Relaxed crystal structures

In2RuO6 (R-3m), relaxed in r2SCAN:
{"group": "R-3m", "cell": {"a": 3.433, "c": 31.579}, "sites": [["In", "6c", 0, 0, 0.4348], ["Ru", "3a", 0, 0, 0], ["O", "6c", 0, 0, 0.0616], ["O", "6c", 0, 0, 0.2085], ["O", "6c", 0, 0, 0.3203]]}

In2RuO6 (P321), relaxed in r2SCAN:
{"group": "P321", "cell": {"a": 8.848, "c": 4.818}, "sites": [["In", "3e", 0.373, 0, 0], ["In", "3f", 0.7116, 0, 0.5], ["Ru", "1a", 0, 0, 0], ["Ru", "2d", "1/3", "2/3", 0.5018], ["O", "6g", 0.1248, 0.9196, 0.7782], ["O", "6g", 0.4081, 0.5374, 0.7269], ["O", "6g", 0.238, 0.7758, 0.2765]]}

In2RuO6 (P42/mnm), relaxed in r2SCAN:
{"group": "P4_2/mnm", "cell": {"a": 4.775, "c": 9.623}, "sites": [["Ru", "2a", 0, 0, 0], ["In", "4e", 0, 0, 0.3336], ["O", "4f", 0.2813, 0.2813, 0], ["O", "8j", 0.3126, 0.3126, 0.3497]]}

In2RuO6 (I-42m), relaxed in r2SCAN:
{"group": "I-42m", "cell": {"a": 3.943, "c": 14.827}, "sites": [["In", "4e", 0, 0, 0.3138], ["Ru", "2a", 0, 0, 0], ["O", "4d", 0, 0.5, 0.25], ["O", "8i", 0.248, 0.248, 0.0741]]}

In2RuO6 (P21212), relaxed in r2SCAN:
{"group": "P2_12_12", "cell": {"a": 4.792, "b": 5.093, "c": 8.99}, "sites": [["Ru", "2a", 0, 0, 0.7626], ["In", "2a", 0, 0, 0.1134], ["In", "2b", 0, 0.5, 0.5443], ["O", "4c", 0.7796, 0.1511, 0.914], ["O", "4c", 0.7746, 0.6981, 0.738], ["O", "4c", 0.772, 0.1703, 0.6094]]}

In2RuO6 (Pbcn), relaxed in r2SCAN:
{"group": "Pbcn", "cell": {"a": 4.702, "b": 17.354, "c": 5.296}, "sites": [["In", "4c", 0, 0.0556, 0.25], ["Ru", "4c", 0, 0.3851, 0.25], ["In", "4c", 0, 0.7233, 0.25], ["O", "8d", 0.2761, 0.1275, 0.4473], ["O", "8d", 0.2491, 0.4572, 0.3931], ["O", "8d", 0.2813, 0.8037, 0.4104]]}

In2RuO6 (P212121), relaxed in r2SCAN:
{"group": "P2_12_12_1", "cell": {"a": 10.36, "b": 8.798, "c": 4.808}, "sites": [["Ru", "4a", 0.8772, 0.746, 0.2504], ["In", "4a", 0.8443, 0.1112, 0.2516], ["In", "4a", 0.4007, 0.0648, 0.2515], ["O", "4a", 0.9335, 0.9129, 0.0219], ["O", "4a", 0.8061, 0.9078, 0.4704], ["O", "4a", 0.7208, 0.7238, 0.0334], ["O", "4a", 0.7991, 0.5998, 0.4779], ["O", "4a", 0.9677, 0.6068, 0.0262], ["O", "4a", 0.0313, 0.7567, 0.4771]]}

In2RuO6 (P2/c), relaxed in r2SCAN:
{"group": "P2/c", "cell": {"a": 7.434, "b": 5.122, "c": 11.135, "beta": 103.88}, "sites": [["Ru", "4g", 0.2909, 0.2446, 0.3911], ["In", "2e", 0, 0.7269, 0.25], ["In", "2f", 0.5, 0.6874, 0.25], ["In", "4g", 0.1851, 0.2018, 0.0765], ["O", "4g", 0.1412, 0.5012, 0.4305], ["O", "4g", 0.5155, 0.3825, 0.3954], ["O", "4g", 0.2978, 0.9875, 0.2731], ["O", "4g", 0.2188, 0.4722, 0.2246], ["O", "4g", 0.0549, 0.0118, 0.3938], ["O", "4g", 0.3653, 0.1196, 0.55]]}

In2RuO6 (P-31m), relaxed in r2SCAN:
{"group": "P-31m", "cell": {"a": 5.284, "c": 4.36}, "sites": [["Ru", "1a", 0, 0, 0], ["In", "2d", "1/3", "2/3", 0.5], ["O", "6k", 0.3047, 0, 0.2419]]}

In2TeO6 (P321), no spin, relaxed in r2SCAN:
{"group": "P321", "cell": {"a": 8.924, "c": 4.844}, "sites": [["In", "3e", 0.3698, 0, 0], ["In", "3f", 0.7064, 0, 0.5], ["Te", "1a", 0, 0, 0], ["Te", "2d", "1/3", "2/3", 0.5088], ["O", "6g", 0.1194, 0.9135, 0.7805], ["O", "6g", 0.4113, 0.5398, 0.7324], ["O", "6g", 0.2394, 0.7794, 0.2852]]}

In2TeO6 (Pbcn), no spin, relaxed in r2SCAN:
{"group": "Pbcn", "cell": {"a": 4.762, "b": 17.391, "c": 5.281}, "sites": [["In", "4c", 0, 0.0549, 0.25], ["Te", "4c", 0, 0.3851, 0.25], ["In", "4c", 0, 0.7237, 0.25], ["O", "8d", 0.2769, 0.1284, 0.4478], ["O", "8d", 0.2479, 0.4589, 0.4016], ["O", "8d", 0.2798, 0.8034, 0.411]]}

In2RuO6 (P212121), relaxed in HSE06:
{"group": "P2_12_12_1", "cell": {"a": 10.41, "b": 8.631, "c": 4.89}, "sites": [["Ru", "4a", 0.8758, 0.7353, 0.2535], ["In", "4a", 0.8364, 0.1121, 0.2588], ["In", "4a", 0.4228, 0.0752, 0.2573], ["O", "4a", 0.9216, 0.9141, 0.0276], ["O", "4a", 0.8121, 0.9039, 0.4755], ["O", "4a", 0.7154, 0.7199, 0.0531], ["O", "4a", 0.8102, 0.5991, 0.4867], ["O", "4a", 0.9653, 0.6106, 0.0205], ["O", "4a", 0.0363, 0.7564, 0.4571]]}
